Relaxed structures from a DFT study of interstitial Si at the C core of the basal 90° Shockley partial in SiC (P63mc)

They can include metastable forms and reference structures, such as a clean host or a free molecule. Learned potentials proposed many of the starting structures, and made any amorphous part.

The defect in the dipole's cell (C448Si449, charge -1, net moment 1 μB), relaxed in r2SCAN:
897
Lattice="19.5527 -20.1928 -1.5565 17.7566 20.1928 1.5522 0 0 12.3107" pbc="T T T"
C 17.564 -17.966 -0.014
Si 19.353 -17.34 -0.01
C 19.442 -15.447 -0.01
Si 15.93 -14.798 -0.01
Si 21.228 -14.816 -0.009
C 15.966 -12.91 -0.01
C 21.275 -12.915 -0.01
Si 14.202 -12.281 -0.01
Si 19.506 -12.286 -0.01
Si 24.839 -12.292 -0.013
C 14.206 -10.411 -0.01
C 19.52 -10.397 -0.01
C 24.859 -10.384 -0.01
Si 12.432 -9.799 -0.01
Si 17.743 -9.77 -0.01
Si 28.43 -9.756 -0.011
Si 23.079 -9.747 -0.01
C 12.423 -7.932 -0.014
C 17.73 -7.882 -0.011
C 23.079 -7.839 -0.009
C 28.443 -7.827 -0.006
Si 8.887 -7.339 -0.011
Si 14.187 -7.302 -0.012
Si 19.497 -7.243 -0.01
Si 24.86 -7.192 -0.007
Si 30.236 -7.206 -0.014
C 8.894 -5.48 -0.017
C 14.162 -5.437 -0.016
C 19.454 -5.356 -0.011
C 24.836 -5.282 -0.003
C 30.263 -5.288 -0.019
Si 10.682 -4.918 -0.022
Si 5.422 -4.786 -0.002
Si 15.903 -4.765 -0.012
Si 21.214 -4.706 -0.011
Si 32.083 -4.692 -0.01
Si 26.624 -4.615 0.032
C 10.707 -3.099 -0.037
C 5.505 -2.89 0.006
C 15.826 -2.879 -0.014
C 21.109 -2.812 -0.016
C 32.163 -2.786 -0.016
Si 8.947 -2.568 -0.016
Si 14.047 -2.284 -0.013
Si 3.783 -2.224 0.004
Si 19.291 -2.201 -0.012
Si 24.651 -2.113 0.011
Si 30.375 -2.109 -0.028
C 13.896 -0.397 -0.012
C 3.951 -0.326 0.005
C 19.093 -0.317 -0.015
C 35.995 -0.304 -0.008
C 26.571 -2.682 0.091
Si 9.636 -0.504 0.378
Si 27.169 0.54 0.37
C 11.229 -0.582 1.369
Si 25.082 0.539 1.402
C 20.209 -17.976 1.533
Si 22.012 -17.352 1.539
C 22.1 -15.456 1.533
C 16.796 -15.435 1.527
Si 18.573 -14.808 1.528
Si 23.898 -14.83 1.533
C 13.321 -12.887 1.53
C 18.617 -12.913 1.528
C 23.941 -12.921 1.529
Si 16.852 -12.285 1.528
Si 22.168 -12.285 1.529
C 11.549 -10.416 1.532
C 16.861 -10.405 1.528
C 22.187 -10.387 1.529
C 27.534 -10.396 1.529
Si 9.773 -9.807 1.532
Si 15.087 -9.786 1.53
Si 20.406 -9.759 1.529
Si 25.756 -9.743 1.529
C 9.771 -7.944 1.527
C 15.074 -7.909 1.529
C 20.397 -7.862 1.529
C 25.763 -7.823 1.531
Si 11.545 -7.341 1.533
Si 16.835 -7.267 1.528
Si 22.17 -7.221 1.53
Si 27.551 -7.183 1.537
C 11.54 -5.49 1.533
C 6.261 -5.445 1.535
C 16.796 -5.39 1.527
C 22.13 -5.329 1.53
C 27.561 -5.264 1.548
Si 8.032 -4.871 1.544
Si 13.287 -4.823 1.527
Si 18.545 -4.732 1.528
Si 23.9 -4.672 1.533
Si 29.387 -4.655 1.534
C 8.07 -3.019 1.55
C 13.255 -2.961 1.523
C 2.89 -2.854 1.545
C 18.447 -2.843 1.526
C 23.789 -2.779 1.534
C 29.457 -2.758 1.533
Si 11.505 -2.405 1.501
Si 6.395 -2.264 1.542
Si 16.645 -2.23 1.536
Si 21.953 -2.174 1.53
Si 33.115 -2.175 1.527
C 1.32 -0.311 1.547
C 16.453 -0.348 1.532
C 21.71 -0.292 1.527
C 33.351 -0.283 1.5
Si 19.908 0.324 1.534
Si 35.149 0.335 1.523
Si 29.921 0.394 1.524
C 14.353 2.134 1.54
C 3.315 2.207 1.548
C 8.672 2.236 1.536
C 19.723 2.217 1.537
C 24.907 2.389 1.55
Si 10.601 2.695 1.52
Si 5.13 2.827 1.545
Si 16.124 2.793 1.542
Si 21.463 2.865 1.537
Si 31.849 2.892 1.544
C 10.615 4.626 1.528
C 5.219 4.724 1.542
C 16.045 4.691 1.54
C 21.389 4.751 1.545
C 31.913 4.777 1.544
Si 7.025 5.343 1.529
Si 12.421 5.268 1.54
Si 17.817 5.342 1.543
Si 28.419 5.458 1.55
C 12.419 7.199 1.542
C 17.785 7.242 1.544
C 7.06 7.256 1.537
C 28.421 7.321 1.546
Si 10.64 7.849 1.54
Si 15.996 7.851 1.546
Si 21.335 7.89 1.547
C 10.652 9.771 1.544
C 16 9.753 1.547
C 21.327 9.769 1.547
C 26.642 9.778 1.547
Si 14.224 10.392 1.546
Si 19.556 10.398 1.547
Si 24.867 10.391 1.548
C 14.251 12.303 1.549
C 19.575 12.291 1.549
C 24.869 12.26 1.547
Si 16.04 12.925 1.549
Si 21.352 12.91 1.549
Si 27.665 -2.092 1.607
C 6.496 -0.353 1.574
Si 14.606 0.226 1.589
Si 3.12 0.314 1.553
C 30.075 2.287 1.559
Si 26.657 2.994 1.602
C 26.658 4.849 1.575
Si 23.139 5.407 1.552
C 23.113 7.287 1.551
Si 26.646 7.918 1.553
C 16.097 14.821 1.551
C 21.398 14.796 1.551
Si 17.893 15.451 1.552
C 18.002 17.348 1.555
Si 16.252 17.993 1.552
C 28.154 -0.238 1.737
Si 8.195 0.411 1.653
Si 8.964 -2.297 3.031
Si 24.693 -2.116 3.042
C 9.08 -0.39 3.018
C 30.815 -0.25 3.014
C 24.422 -0.234 2.998
Si 22.564 0.362 3.044
C 17.559 -17.965 3.065
Si 19.347 -17.338 3.069
C 19.437 -15.446 3.068
Si 15.94 -14.784 3.067
Si 21.224 -14.814 3.069
C 15.972 -12.902 3.068
C 21.273 -12.913 3.068
Si 14.204 -12.283 3.07
Si 19.503 -12.286 3.068
Si 24.838 -12.288 3.069
C 14.208 -10.414 3.07
C 19.519 -10.396 3.068
C 24.859 -10.381 3.069
Si 12.434 -9.803 3.071
Si 17.742 -9.771 3.068
Si 28.43 -9.752 3.07
Si 23.079 -9.745 3.068
C 12.429 -7.941 3.069
C 17.728 -7.883 3.069
C 23.079 -7.838 3.068
C 28.443 -7.824 3.077
Si 8.896 -7.342 3.069
Si 14.187 -7.298 3.07
Si 19.495 -7.243 3.068
Si 24.861 -7.192 3.069
Si 30.236 -7.205 3.077
C 8.909 -5.489 3.065
C 14.161 -5.432 3.071
C 19.451 -5.358 3.069
C 24.839 -5.285 3.069
C 30.265 -5.288 3.085
Si 10.662 -4.858 3.064
Si 5.423 -4.779 3.074
Si 15.903 -4.763 3.069
Si 21.211 -4.707 3.068
Si 32.09 -4.699 3.075
Si 26.627 -4.617 3.076
C 10.674 -2.992 3.06
C 5.508 -2.883 3.08
C 15.821 -2.893 3.07
C 21.101 -2.817 3.067
C 32.182 -2.804 3.079
C 26.579 -2.686 3.078
Si 14.032 -2.25 3.072
Si 3.784 -2.223 3.088
Si 19.284 -2.204 3.069
Si 30.413 -2.113 3.07
C 13.821 -0.448 3.082
C 3.941 -0.325 3.109
C 19.072 -0.321 3.066
C 35.986 -0.302 3.074
Si 10.964 0.147 3.096
Si 0.484 0.325 3.091
Si 5.726 0.293 3.131
Si 17.263 0.291 3.073
Si 32.556 0.359 3.052
C 11.454 2.033 3.071
C 5.997 2.188 3.095
C 17.062 2.189 3.071
C 22.354 2.249 3.077
C 32.7 2.253 3.076
C 27.52 2.378 3.148
Si 13.353 2.649 3.071
Si 7.829 2.844 3.09
Si 18.813 2.834 3.072
Si 24.066 2.933 3.1
Si 34.473 2.869 3.076
Si 29.269 2.998 3.093
C 13.316 4.606 3.075
C 7.898 4.727 3.088
C 18.729 4.724 3.078
C 24.025 4.804 3.101
C 29.293 4.85 3.084
Si 9.724 5.289 3.078
Si 15.112 5.287 3.077
Si 20.488 5.372 3.082
Si 25.776 5.448 3.109
Si 31.063 5.434 3.083
C 9.742 7.217 3.08
C 15.097 7.209 3.081
C 20.455 7.263 3.084
C 25.765 7.314 3.095
Si 13.314 7.841 3.08
Si 7.964 7.878 3.082
Si 18.672 7.873 3.082
Si 23.989 7.909 3.09
Si 29.306 7.916 3.086
C 13.324 9.755 3.083
C 18.669 9.764 3.085
C 23.982 9.776 3.087
Si 11.549 10.415 3.083
Si 16.894 10.392 3.084
Si 22.21 10.397 3.086
C 11.568 12.342 3.087
C 16.92 12.294 3.087
C 22.219 12.279 3.087
Si 13.367 12.947 3.086
Si 18.702 12.921 3.088
Si 23.993 12.88 3.086
C 13.413 14.848 3.087
C 18.758 14.813 3.09
Si 20.544 15.442 3.091
Si 15.223 15.464 3.089
C 15.326 17.364 3.089
Si 18.907 17.984 3.095
Si 27.873 0.566 3.441
Si 8.381 0.252 4.543
Si 29.964 0.54 4.471
C 20.205 -17.974 4.608
Si 22.006 -17.347 4.615
C 22.095 -15.452 4.609
C 16.792 -15.436 4.606
Si 18.57 -14.807 4.607
Si 23.892 -14.827 4.61
C 13.318 -12.895 4.609
C 18.616 -12.913 4.607
C 23.937 -12.918 4.606
Si 16.851 -12.284 4.608
Si 22.166 -12.283 4.607
C 11.55 -10.417 4.61
C 16.86 -10.404 4.608
C 22.186 -10.385 4.607
C 27.535 -10.392 4.608
Si 9.775 -9.81 4.61
Si 15.086 -9.783 4.609
Si 20.406 -9.758 4.607
Si 25.757 -9.74 4.607
C 9.775 -7.951 4.604
C 15.074 -7.905 4.61
C 20.399 -7.86 4.607
C 25.762 -7.82 4.61
Si 11.543 -7.334 4.603
Si 16.834 -7.265 4.609
Si 22.173 -7.218 4.607
Si 27.546 -7.173 4.615
C 11.533 -5.48 4.601
C 6.274 -5.435 4.605
C 16.794 -5.387 4.611
C 22.137 -5.323 4.607
C 27.539 -5.24 4.626
Si 8.05 -4.842 4.589
Si 13.273 -4.807 4.607
Si 18.543 -4.731 4.608
Si 23.912 -4.665 4.606
Si 29.342 -4.604 4.61
C 8.104 -2.972 4.559
C 2.89 -2.855 4.625
C 13.222 -2.934 4.613
C 18.441 -2.842 4.609
C 23.824 -2.763 4.597
C 29.34 -2.631 4.605
Si 11.46 -2.376 4.642
Si 6.41 -2.268 4.617
Si 16.638 -2.226 4.604
Si 21.966 -2.171 4.598
Si 33.126 -2.176 4.609
C 1.337 -0.311 4.639
C 16.442 -0.344 4.617
C 21.713 -0.292 4.573
C 33.352 -0.284 4.607
Si 14.586 0.233 4.569
Si 19.911 0.325 4.591
Si 35.147 0.336 4.616
Si 25.123 0.39 4.598
C 8.725 2.14 4.597
C 14.363 2.14 4.599
C 3.329 2.205 4.643
C 19.72 2.218 4.608
C 24.955 2.288 4.631
C 30.133 2.39 4.621
Si 10.616 2.698 4.62
Si 16.13 2.796 4.602
Si 21.457 2.866 4.612
Si 31.882 2.935 4.617
C 10.621 4.631 4.622
C 5.224 4.719 4.635
C 16.05 4.693 4.613
C 21.387 4.753 4.619
C 31.932 4.805 4.619
Si 7.027 5.35 4.633
Si 12.427 5.272 4.613
Si 17.82 5.344 4.614
Si 23.133 5.42 4.628
Si 28.419 5.447 4.633
C 12.421 7.203 4.619
C 17.787 7.244 4.62
C 7.059 7.262 4.627
C 23.109 7.295 4.627
C 28.421 7.314 4.627
Si 10.642 7.854 4.619
Si 15.998 7.854 4.616
Si 21.333 7.894 4.624
Si 26.647 7.917 4.631
C 10.653 9.775 4.622
C 16 9.755 4.62
C 21.326 9.772 4.624
C 26.643 9.776 4.625
Si 14.224 10.396 4.62
Si 19.555 10.399 4.623
Si 24.869 10.392 4.625
C 14.25 12.306 4.624
C 19.576 12.293 4.626
C 24.873 12.263 4.623
Si 16.04 12.927 4.625
Si 21.353 12.913 4.626
C 16.097 14.823 4.627
C 21.399 14.799 4.629
Si 17.893 15.453 4.629
C 18.001 17.351 4.634
Si 16.249 17.994 4.63
Si 27.385 -2.062 4.673
C 6.593 -0.366 4.659
Si 3.149 0.312 4.664
Si 5.153 2.815 4.653
Si 26.663 2.975 4.675
C 26.656 4.835 4.651
C 26.898 -0.231 4.799
C 10.964 -0.572 4.908
C 9.486 -0.561 5.726
C 17.559 -17.966 6.14
Si 19.345 -17.337 6.143
C 19.436 -15.445 6.145
Si 15.929 -14.798 6.145
Si 21.221 -14.812 6.145
C 15.965 -12.91 6.146
C 21.271 -12.912 6.145
Si 14.201 -12.281 6.146
Si 19.503 -12.284 6.145
Si 24.839 -12.289 6.143
C 14.205 -10.411 6.146
C 19.519 -10.395 6.145
C 24.86 -10.382 6.145
Si 12.432 -9.798 6.148
Si 17.743 -9.769 6.146
Si 28.432 -9.75 6.145
Si 23.08 -9.746 6.145
C 12.423 -7.93 6.148
C 17.731 -7.881 6.146
C 23.079 -7.838 6.146
C 28.443 -7.823 6.15
Si 8.891 -7.346 6.137
Si 14.183 -7.292 6.148
Si 19.497 -7.242 6.146
Si 24.86 -7.191 6.148
Si 30.236 -7.204 6.141
C 8.903 -5.498 6.123
C 14.152 -5.42 6.15
C 19.454 -5.355 6.145
C 30.263 -5.287 6.136
Si 5.421 -4.796 6.143
Si 15.895 -4.756 6.146
Si 21.215 -4.705 6.144
Si 32.083 -4.691 6.145
C 5.503 -2.91 6.14
C 15.806 -2.869 6.149
C 21.109 -2.811 6.14
C 32.162 -2.785 6.139
Si 8.995 -2.38 6.066
Si 14.019 -2.263 6.148
Si 19.291 -2.199 6.14
Si 30.375 -2.108 6.127
C 19.092 -0.315 6.14
C 24.243 -0.259 6.102
C 35.997 -0.304 6.149
C 30.635 -0.217 6.078
Si 17.276 0.302 6.137
Si 22.499 0.353 6.124
Si 32.486 0.369 6.123
C 11.671 2.124 6.132
C 17.064 2.197 6.145
C 22.344 2.248 6.148
Si 13.455 2.776 6.134
Si 18.817 2.837 6.147
C 24.837 -5.281 6.152
Si 10.666 -4.892 6.151
Si 26.624 -4.614 6.187
C 10.678 -3.068 6.165
C 26.571 -2.681 6.246
Si 3.796 -2.228 6.166
Si 24.652 -2.112 6.166
C 13.81 -0.38 6.153
C 4.033 -0.333 6.213
Si 12.01 0.222 6.188
Si 0.482 0.326 6.166
C 6.061 2.164 6.198
C 32.686 2.254 6.155
C 27.51 2.357 6.227
Si 7.919 2.766 6.16
Si 24.06 2.937 6.153
Si 29.261 2.947 6.176
Si 34.466 2.867 6.157
C 7.927 4.684 6.162
C 13.368 4.678 6.151
C 18.732 4.727 6.154
C 24.022 4.806 6.159
C 29.286 4.819 6.17
Si 9.739 5.298 6.16
Si 15.145 5.325 6.151
Si 20.491 5.373 6.158
Si 25.776 5.445 6.183
Si 31.056 5.422 6.161
C 9.744 7.225 6.159
C 15.114 7.232 6.158
C 20.456 7.264 6.162
C 25.764 7.312 6.172
Si 7.966 7.887 6.161
Si 13.325 7.851 6.154
Si 18.674 7.875 6.158
Si 23.989 7.908 6.167
Si 29.306 7.916 6.164
C 13.329 9.76 6.159
C 18.669 9.765 6.161
C 23.982 9.776 6.164
Si 11.552 10.414 6.161
Si 16.894 10.393 6.16
Si 22.211 10.399 6.163
C 11.574 12.332 6.165
C 16.919 12.295 6.163
C 22.224 12.282 6.163
Si 13.37 12.945 6.165
Si 18.701 12.921 6.164
Si 24 12.886 6.16
C 13.419 14.845 6.168
C 18.757 14.812 6.167
Si 20.544 15.441 6.169
Si 15.226 15.463 6.168
C 15.333 17.362 6.17
Si 18.909 17.984 6.177
Si 5.9 0.261 6.257
Si 27.169 0.54 6.526
Si 9.464 0.222 7.436
Si 8.043 -4.867 7.648
C 8.084 -3.023 7.592
Si 25.082 0.539 7.558
C 8.965 2.129 7.619
C 20.201 -17.975 7.682
Si 22.003 -17.347 7.682
C 22.094 -15.451 7.682
C 16.795 -15.435 7.683
Si 18.571 -14.806 7.683
Si 23.892 -14.827 7.677
C 13.321 -12.888 7.686
C 18.616 -12.912 7.684
C 23.937 -12.919 7.68
Si 16.851 -12.285 7.684
Si 22.166 -12.284 7.683
C 11.548 -10.417 7.687
C 16.861 -10.405 7.684
C 22.187 -10.386 7.684
C 27.536 -10.394 7.683
Si 9.773 -9.806 7.688
Si 15.087 -9.784 7.684
Si 20.406 -9.759 7.684
Si 25.757 -9.742 7.684
C 9.771 -7.943 7.683
C 15.076 -7.906 7.682
C 20.398 -7.862 7.684
C 25.764 -7.823 7.687
Si 11.541 -7.332 7.69
Si 16.835 -7.263 7.683
Si 22.171 -7.221 7.685
Si 27.551 -7.182 7.693
C 11.529 -5.476 7.695
C 6.264 -5.446 7.685
C 16.795 -5.382 7.682
C 22.131 -5.329 7.685
C 27.561 -5.263 7.703
Si 13.265 -4.797 7.687
Si 18.546 -4.73 7.682
Si 23.901 -4.672 7.688
Si 29.388 -4.655 7.689
C 2.892 -2.863 7.699
C 13.204 -2.91 7.695
C 18.446 -2.839 7.68
C 23.79 -2.779 7.689
C 29.457 -2.758 7.689
Si 6.383 -2.35 7.69
Si 11.435 -2.312 7.688
Si 16.647 -2.224 7.679
Si 21.955 -2.173 7.684
Si 33.114 -2.176 7.682
C 11.232 -0.416 7.749
C 1.331 -0.313 7.702
C 16.454 -0.338 7.679
C 21.712 -0.291 7.68
C 33.348 -0.283 7.653
Si 3.138 0.312 7.715
Si 14.648 0.277 7.677
Si 19.913 0.328 7.684
Si 35.144 0.336 7.675
Si 29.921 0.394 7.679
C 3.323 2.207 7.706
C 14.389 2.173 7.685
C 19.723 2.221 7.689
C 30.075 2.287 7.714
C 24.906 2.39 7.705
Si 5.15 2.815 7.706
Si 10.757 2.769 7.677
Si 16.155 2.816 7.686
Si 21.464 2.867 7.69
Si 31.848 2.892 7.699
C 5.223 4.72 7.7
C 10.678 4.674 7.692
C 16.062 4.71 7.693
C 21.389 4.753 7.699
C 26.658 4.848 7.731
C 31.912 4.776 7.699
Si 7.031 5.341 7.685
Si 12.462 5.314 7.692
Si 17.83 5.352 7.694
Si 23.139 5.408 7.707
Si 28.419 5.457 7.705
C 12.436 7.228 7.696
C 17.792 7.25 7.698
C 7.06 7.257 7.694
C 23.113 7.287 7.706
C 28.42 7.32 7.701
Si 10.647 7.859 7.698
Si 16.005 7.864 7.697
Si 21.336 7.891 7.701
Si 26.646 7.918 7.709
C 10.654 9.778 7.701
C 16.003 9.761 7.7
C 21.327 9.771 7.701
C 26.642 9.777 7.703
Si 14.225 10.397 7.7
Si 19.555 10.398 7.701
Si 24.867 10.392 7.702
C 14.251 12.305 7.704
C 19.574 12.29 7.703
C 24.87 12.261 7.699
Si 16.041 12.926 7.703
Si 21.351 12.908 7.703
C 16.097 14.822 7.706
C 21.397 14.791 7.704
Si 17.894 15.45 7.707
C 18.002 17.347 7.712
Si 16.253 17.993 7.708
Si 27.664 -2.092 7.762
Si 26.656 2.993 7.757
C 6.72 -0.505 7.862
C 28.153 -0.239 7.893
C 8.205 -0.491 8.565
Si 8.835 -2.309 9.133
C 17.558 -17.966 9.22
Si 19.346 -17.338 9.221
C 19.437 -15.446 9.222
Si 15.94 -14.785 9.223
Si 21.223 -14.814 9.222
C 15.972 -12.903 9.224
C 21.272 -12.913 9.222
Si 14.204 -12.283 9.225
Si 19.503 -12.286 9.223
Si 24.84 -12.293 9.217
C 14.208 -10.414 9.224
C 19.519 -10.396 9.223
C 24.861 -10.385 9.222
Si 12.434 -9.804 9.224
Si 17.742 -9.771 9.223
Si 28.43 -9.753 9.225
Si 23.08 -9.747 9.223
C 12.43 -7.942 9.219
C 17.73 -7.882 9.222
C 23.08 -7.839 9.224
C 28.443 -7.825 9.232
Si 8.89 -7.337 9.219
Si 14.187 -7.297 9.218
Si 19.496 -7.243 9.223
Si 24.861 -7.193 9.225
Si 30.236 -7.205 9.234
C 8.891 -5.481 9.205
C 14.161 -5.427 9.214
C 19.452 -5.357 9.222
C 24.839 -5.285 9.225
C 30.265 -5.288 9.241
Si 5.417 -4.804 9.233
Si 10.635 -4.835 9.211
Si 15.901 -4.758 9.22
Si 21.213 -4.707 9.223
Si 32.089 -4.699 9.231
Si 26.627 -4.617 9.232
C 5.505 -2.924 9.244
C 10.595 -2.946 9.208
C 15.82 -2.869 9.219
C 21.103 -2.816 9.221
C 32.182 -2.804 9.234
C 26.579 -2.686 9.234
Si 14.041 -2.26 9.221
Si 3.789 -2.239 9.239
Si 19.289 -2.202 9.22
Si 24.693 -2.116 9.198
Si 30.413 -2.113 9.226
C 13.858 -0.371 9.226
C 19.078 -0.318 9.215
C 30.814 -0.25 9.17
C 35.978 -0.303 9.223
C 24.421 -0.234 9.154
Si 12.053 0.229 9.225
Si 0.472 0.325 9.235
Si 17.281 0.305 9.218
Si 22.565 0.363 9.199
Si 32.555 0.359 9.207
C 11.683 2.121 9.23
C 6.039 2.152 9.221
C 17.07 2.2 9.227
C 22.352 2.249 9.233
C 32.699 2.252 9.232
Si 7.916 2.762 9.155
Si 13.464 2.786 9.235
Si 18.821 2.841 9.228
Si 34.471 2.869 9.231
Si 29.269 2.998 9.249
C 7.929 4.678 9.196
C 13.374 4.684 9.233
C 18.734 4.73 9.234
C 29.292 4.849 9.24
Si 9.746 5.287 9.226
Si 15.151 5.332 9.235
Si 20.493 5.375 9.237
Si 31.062 5.433 9.238
C 9.746 7.218 9.235
C 15.116 7.237 9.237
C 20.458 7.265 9.24
Si 7.968 7.88 9.232
Si 13.325 7.855 9.239
Si 18.676 7.877 9.238
Si 23.989 7.909 9.245
Si 29.305 7.915 9.241
C 13.327 9.764 9.241
C 18.669 9.766 9.24
C 23.982 9.776 9.241
Si 11.55 10.419 9.241
Si 16.895 10.395 9.24
Si 22.21 10.397 9.241
C 11.569 12.344 9.243
C 16.919 12.295 9.242
C 22.22 12.277 9.241
Si 13.367 12.947 9.242
Si 18.701 12.919 9.243
Si 23.995 12.879 9.239
C 13.413 14.849 9.242
C 18.757 14.81 9.245
Si 20.545 15.434 9.245
Si 15.223 15.464 9.244
C 15.324 17.363 9.243
Si 18.911 17.982 9.25
C 3.962 -0.338 9.258
Si 5.765 0.251 9.278
C 27.52 2.377 9.303
Si 24.066 2.933 9.255
C 24.024 4.805 9.257
Si 25.776 5.448 9.265
C 25.764 7.314 9.251
Si 27.873 0.566 9.597
Si 8.367 0.274 10.291
Si 29.964 0.54 10.627
Si 11.542 -7.337 10.748
C 11.534 -5.483 10.733
Si 8.031 -4.861 10.738
C 8.071 -2.993 10.72
C 13.246 -2.954 10.749
Si 11.489 -2.395 10.74
C 11.372 -0.524 10.744
C 21.713 -0.292 10.728
Si 19.911 0.326 10.747
C 8.736 2.137 10.702
Si 7.032 5.33 10.748
C 20.207 -17.976 10.759
Si 22.008 -17.349 10.759
C 22.099 -15.453 10.759
C 16.794 -15.437 10.762
Si 18.572 -14.809 10.763
Si 23.897 -14.829 10.754
C 13.317 -12.894 10.764
C 18.617 -12.914 10.763
C 23.941 -12.921 10.757
Si 16.852 -12.285 10.763
Si 22.168 -12.286 10.76
C 11.548 -10.415 10.763
C 16.861 -10.405 10.763
C 22.187 -10.387 10.762
C 27.534 -10.399 10.76
Si 9.772 -9.805 10.765
Si 15.087 -9.785 10.761
Si 20.407 -9.759 10.762
Si 25.757 -9.744 10.762
C 9.77 -7.941 10.759
C 15.075 -7.907 10.759
C 20.399 -7.861 10.762
C 25.762 -7.822 10.765
Si 16.835 -7.265 10.76
Si 22.174 -7.219 10.762
Si 27.546 -7.174 10.771
C 6.263 -5.448 10.769
C 16.796 -5.385 10.758
C 22.137 -5.323 10.762
C 27.539 -5.241 10.782
Si 13.283 -4.823 10.754
Si 18.546 -4.732 10.761
Si 23.912 -4.665 10.761
Si 29.342 -4.604 10.766
C 2.887 -2.861 10.776
C 18.447 -2.842 10.759
C 23.824 -2.763 10.752
C 29.34 -2.631 10.761
Si 6.393 -2.274 10.783
Si 16.653 -2.228 10.76
Si 21.966 -2.171 10.754
Si 33.125 -2.177 10.764
Si 27.385 -2.062 10.829
C 6.626 -0.38 10.828
C 1.315 -0.313 10.775
C 16.471 -0.342 10.759
C 33.351 -0.284 10.761
Si 3.112 0.313 10.783
Si 14.674 0.274 10.765
Si 35.145 0.336 10.77
Si 25.122 0.39 10.754
C 3.319 2.206 10.772
C 14.393 2.169 10.774
C 19.719 2.219 10.766
C 24.954 2.288 10.787
C 30.133 2.39 10.777
Si 10.668 2.663 10.754
Si 5.145 2.818 10.76
Si 16.156 2.815 10.773
Si 21.458 2.867 10.77
Si 31.882 2.934 10.773
Si 26.663 2.975 10.831
C 10.636 4.614 10.766
C 5.223 4.718 10.765
C 16.062 4.708 10.774
C 21.387 4.754 10.776
C 26.656 4.835 10.806
C 31.932 4.805 10.775
Si 12.436 5.284 10.771
Si 17.83 5.352 10.775
Si 23.133 5.42 10.784
Si 28.419 5.447 10.788
C 7.062 7.249 10.764
C 12.424 7.209 10.773
C 17.792 7.249 10.777
C 23.109 7.295 10.783
C 28.42 7.314 10.782
Si 10.642 7.855 10.774
Si 16.004 7.863 10.778
Si 21.333 7.893 10.78
Si 26.647 7.918 10.787
C 10.653 9.775 10.778
C 16.002 9.76 10.78
C 21.325 9.771 10.78
C 26.642 9.778 10.78
Si 14.225 10.397 10.78
Si 19.554 10.397 10.78
Si 24.868 10.392 10.78
C 14.25 12.307 10.781
C 19.573 12.289 10.782
C 24.87 12.262 10.779
Si 16.04 12.926 10.782
Si 21.349 12.905 10.781
C 16.096 14.822 10.783
C 21.394 14.787 10.784
Si 17.893 15.45 10.783
C 17.999 17.349 10.786
Si 16.248 17.993 10.783
C 9.915 -0.366 10.944
C 26.897 -0.231 10.955
C 30.636 -0.217 12.234
C 24.242 -0.259 12.257
Si 12.13 0.197 12.299
Si 0.478 0.325 12.315
Si 5.757 0.292 12.321
Si 17.278 0.298 12.31
Si 22.498 0.352 12.281
Si 32.488 0.369 12.279
C 11.638 2.082 12.306
C 5.995 2.182 12.307
C 17.064 2.193 12.312
C 22.343 2.248 12.304
C 32.688 2.254 12.311
Si 7.832 2.785 12.258
Si 13.434 2.767 12.314
Si 18.817 2.835 12.311
Si 24.06 2.937 12.309
Si 29.261 2.947 12.331
Si 34.468 2.866 12.313
C 7.907 4.691 12.286
C 13.355 4.667 12.31
C 18.731 4.725 12.314
C 24.022 4.806 12.315
C 29.286 4.819 12.326
Si 9.725 5.28 12.297
Si 15.138 5.319 12.312
Si 20.49 5.372 12.317
Si 25.776 5.445 12.338
Si 31.056 5.423 12.316
C 9.741 7.213 12.309
C 15.109 7.226 12.313
C 20.456 7.263 12.319
C 25.764 7.312 12.327
Si 13.319 7.842 12.315
Si 7.965 7.875 12.308
Si 18.673 7.874 12.319
Si 23.989 7.908 12.323
Si 29.305 7.918 12.318
C 13.327 9.755 12.318
C 18.668 9.764 12.319
C 23.982 9.776 12.32
Si 11.551 10.411 12.318
Si 16.893 10.392 12.32
Si 22.21 10.396 12.32
C 11.574 12.331 12.321
C 16.918 12.294 12.321
C 22.22 12.278 12.32
Si 13.369 12.944 12.322
Si 18.7 12.919 12.321
Si 23.995 12.877 12.32
C 13.419 14.845 12.324
C 18.755 14.81 12.323
Si 20.542 15.436 12.323
Si 15.226 15.463 12.323
C 15.332 17.362 12.324
Si 18.905 17.982 12.326
C 27.51 2.357 12.382
